Relaxed structures: Fm-3m LiCl(100) on F-43m LiZnN(100)

2 cells of LiCl(100) on 2 of LiZnN(100), with [011] along [01-1]; the film is strained by −4.4% and −4.4% in the plane and +3.4% along its normal. The learned potential PET-MAD placed the film on the substrate, for up to three pairs of terminations. DFT then relaxed up to 6 Å on each side of the interface, with the rest of the substrate held and the rest of the film rigid, and the same atoms of each slab alone.

The interface (16 Cl, 34 Li, 18 N and 18 Zn atoms), relaxed in r2SCAN+rVV10:
86
Lattice="0 3.4364 0 -6.8727 0 0 0 0 56" pbc="T T F"
Li -2.584 1.721 6.975
Zn -6.837 3.434 7.252
N -1.731 0.001 7.845
N -5.161 0.001 8.011
Li -3.397 0.001 8.925
Zn -5.077 1.72 8.995
Zn -1.603 1.719 9.179
Li -6.679 0.001 9.496
N -3.39 1.719 10.309
N -6.864 1.72 10.453
Zn -3.425 0 11.508
Li -5.137 1.718 11.534
Li -1.724 1.718 11.592
Zn -0.004 0 11.706
N -5.154 0 12.808
N -1.718 0 12.808
Li -3.436 0 14.023
Li 0 0 14.023
Zn -5.154 1.718 14.023
Zn -1.718 1.718 14.023
N -3.436 1.718 15.238
N 0 1.718 15.238
Zn -3.436 0 16.453
Zn 0 0 16.453
Li -5.154 1.718 16.453
Li -1.718 1.718 16.453
N -5.154 0 17.668
N -1.718 0 17.668
Li -3.436 0 18.883
Li 0 0 18.883
Zn -5.154 1.718 18.883
Zn -1.718 1.718 18.883
N -3.436 1.718 20.097
N 0 1.718 20.097
Zn -3.436 0 21.312
Zn 0 0 21.312
Li -5.154 1.718 21.312
Li -1.718 1.718 21.312
N -5.154 0 22.527
N -1.718 0 22.527
Zn -1.716 1.718 23.693
Li -3.428 3.436 23.713
Li -0.006 3.435 23.723
Zn -5.156 1.718 23.826
N -3.396 1.718 24.944
N -0.04 1.719 24.95
Li -1.721 1.717 26.015
Zn -6.738 0.001 26.131
Zn -3.578 0 26.114
Li -5.153 1.719 26.637
N -5.149 0.001 27.33
N -1.718 0.005 27.526
Zn -1.694 1.724 28.338
Li -3.835 0.008 28.648
Li -6.415 0.005 28.686
Cl -3.393 1.724 30.369
Cl -0.038 1.723 30.376
Li -1.724 0.006 30.869
Cl -1.716 0.006 33.222
Li -6.794 1.725 33.247
Li -3.513 1.725 33.243
Cl -5.153 0.006 33.258
Li -5.152 0.007 35.883
Li -1.716 0.007 35.883
Cl -6.87 1.725 35.883
Cl -3.434 1.725 35.883
Cl -5.152 0.007 38.51
Cl -1.716 0.007 38.51
Li -6.87 1.725 38.51
Li -3.434 1.725 38.51
Li -5.152 0.007 41.136
Li -1.716 0.007 41.136
Cl -6.87 1.725 41.136
Cl -3.434 1.725 41.136
Cl -5.152 0.007 43.763
Cl -1.716 0.007 43.763
Li -6.87 1.725 43.763
Li -3.434 1.725 43.763
Li -5.153 0.008 46.438
Li -1.716 0.008 46.438
Cl -6.871 1.724 46.353
Cl -3.434 1.724 46.353
Li -6.869 1.725 48.814
Li -3.433 1.725 48.814
Cl -5.15 0.004 49.022
Cl -1.714 0.004 49.022

The strained slab of Fm-3m LiCl(100) alone (16 Cl and 16 Li atoms), relaxed in r2SCAN+rVV10:
32
Lattice="0 3.4364 0 -6.8727 0 0 0 0 32" pbc="T T F"
Cl -6.863 1.719 6.801
Cl -3.425 1.723 6.794
Li -5.143 0.004 7.012
Li -1.71 0.007 7.021
Li -6.863 1.728 9.365
Li -3.429 1.728 9.383
Cl -5.148 0.008 9.47
Cl -1.71 0.008 9.471
Li -5.148 0.009 12.067
Li -1.712 0.009 12.067
Cl -6.866 1.727 12.067
Cl -3.43 1.727 12.067
Cl -5.148 0.009 14.694
Cl -1.712 0.009 14.694
Li -6.866 1.727 14.694
Li -3.43 1.727 14.694
Li -5.148 0.009 17.32
Li -1.712 0.009 17.32
Cl -6.866 1.727 17.32
Cl -3.43 1.727 17.32
Cl -5.148 0.009 19.947
Cl -1.712 0.009 19.947
Li -6.866 1.727 19.947
Li -3.43 1.727 19.947
Cl -6.867 1.725 22.537
Cl -3.43 1.725 22.537
Li -5.149 0.009 22.622
Li -1.712 0.009 22.622
Li -6.865 1.726 24.998
Li -3.429 1.726 24.998
Cl -5.146 0.005 25.206
Cl -1.709 0.005 25.206
